Relaxed structures: Pm-3m LiTl(111) on I4/mcm Ta2Ni(110)

1 cell of LiTl(111) on 1 of Ta2Ni(110), with [1-10] along [001]; the film is strained by +3.8% and −0.4% in the plane and −0.4% along its normal. The learned potential PET-MAD placed the film on the substrate, for up to three pairs of terminations. DFT then relaxed up to 6 Å on each side of the interface, with the rest of the substrate held and the rest of the film rigid, and the same atoms of each slab alone.

The interface (6 Li, 6 Ni, 12 Ta and 6 Tl atoms), relaxed in r2SCAN+rVV10:
30
Lattice="4.8313 0 0 2.4157 4.3605 0 0 0 38.4" pbc="T T F"
Ta 2.413 2.184 7.496
Ni 1.205 0.002 7.952
Ni 3.621 0.003 7.952
Ta 4.829 2.182 8.83
Ta 2.414 0.795 10.161
Ta 2.411 3.567 10.163
Ta 4.832 2.181 11.539
Ni 1.208 0 12.31
Ni 3.624 0 12.31
Ta 2.416 2.18 13.103
Ta 4.827 0.788 14.485
Ta 4.837 3.554 14.473
Ta 2.421 2.185 15.888
Ni 1.227 0.002 16.646
Ni 3.614 0.006 16.667
Ta 4.843 2.16 17.517
Ta 2.436 3.56 18.684
Ta 2.397 0.81 18.866
Tl 4.843 2.398 20.38
Li 2.46 4.052 21.513
Tl 2.465 1.149 22.157
Li 4.823 2.548 23.303
Tl 2.352 3.957 24.333
Li 2.374 1.072 25.168
Tl 4.823 2.579 26.233
Li 2.407 4.07 27.129
Tl 2.402 1.183 28.16
Li 4.817 2.656 29.217
Tl 2.4 4.137 30.08
Li 2.396 1.273 30.963

The strained slab of Pm-3m LiTl(111) alone (6 Li and 6 Tl atoms), relaxed in r2SCAN+rVV10:
12
Lattice="4.8313 0 0 2.4157 4.3605 0 0 0 24" pbc="T T F"
Tl 4.792 2.34 6.738
Li 2.409 3.837 7.598
Tl 2.386 0.946 8.392
Li 4.815 2.465 9.68
Tl 2.414 3.99 10.454
Li 2.421 1.085 11.495
Tl 4.847 2.543 12.547
Li 2.431 4.035 13.443
Tl 2.426 1.147 14.475
Li 4.842 2.621 15.531
Tl 2.425 4.102 16.394
Li 2.42 1.237 17.278

The interface (6 Li, 6 Ni, 12 Ta and 6 Tl atoms), relaxed in r2SCAN+rVV10:
30
Lattice="4.8313 0 0 2.4157 4.3605 0 0 0 38.4" pbc="T T F"
Ta 2.418 0.849 7.608
Ta 2.416 3.518 7.609
Ta 4.832 2.183 8.624
Ni 1.209 0.001 9.651
Ni 6.04 4.36 9.651
Ta 2.414 2.181 10.37
Ta 4.832 0.805 11.803
Ta 4.83 3.561 11.805
Ta 2.416 2.18 13.152
Ni 1.208 0 13.945
Ni 3.623 0 13.945
Ta 4.831 2.182 14.74
Ta 2.415 0.799 16.141
Ta 2.42 3.563 16.138
Ta 4.837 2.164 17.485
Ni 1.192 0.015 18.329
Ni 3.645 0.011 18.325
Ta 2.423 2.165 18.983
Tl 4.835 3.425 20.481
Li 4.852 0.639 20.677
Tl 2.42 1.928 22.137
Li 4.79 3.35 23.252
Tl 4.77 0.451 24.115
Li 2.385 1.932 25.052
Tl 4.86 3.428 26.1
Li 4.86 0.559 26.996
Tl 2.439 2.032 28.027
Li 4.854 3.505 29.084
Tl 4.853 0.626 29.947
Li 2.433 2.122 30.83

The interface (6 Li, 6 Ni, 12 Ta and 6 Tl atoms), relaxed in r2SCAN+rVV10:
30
Lattice="4.8313 0 0 2.4157 4.3605 0 0 0 38.4" pbc="T T F"
Ta 2.413 2.184 7.515
Ni 1.205 0.002 7.971
Ni 3.621 0.003 7.97
Ta 4.829 2.182 8.849
Ta 2.414 0.795 10.18
Ta 2.411 3.567 10.182
Ta 4.832 2.181 11.558
Ni 1.208 0 12.329
Ni 3.624 0 12.329
Ta 2.416 2.18 13.122
Ta 4.827 0.796 14.496
Ta 4.835 3.563 14.495
Ta 2.414 2.186 15.911
Ni 1.212 0.007 16.658
Ni 3.612 0.006 16.663
Ta 4.83 2.171 17.604
Ta 2.415 3.518 18.736
Ta 2.409 0.804 18.795
Li 4.829 2.608 20.444
Tl 4.798 0.008 21.395
Li 2.405 1.463 22.062
Tl 4.867 2.909 23.369
Li 4.86 0.061 24.266
Tl 2.432 1.549 25.184
Li 4.833 2.947 26.247
Tl 4.831 0.039 27.284
Li 2.413 1.532 28.093
Tl 4.83 2.999 29.348
Li 4.832 0.094 30.114
Tl 2.414 1.564 31.02

The strained slab of Pm-3m LiTl(111) alone (6 Li and 6 Tl atoms), relaxed in r2SCAN+rVV10:
12
Lattice="4.8313 0 0 2.4157 4.3605 0 0 0 24" pbc="T T F"
Li 4.777 2.635 6.72
Tl 2.353 4.112 7.646
Li 2.374 1.3 8.48
Tl 4.818 2.867 9.544
Li 7.217 4.357 10.584
Tl 2.375 1.499 11.466
Li 4.829 2.971 12.509
Tl 4.827 0.063 13.546
Li 2.41 1.556 14.355
Tl 4.827 3.022 15.61
Li 4.828 0.118 16.376
Tl 2.41 1.588 17.282
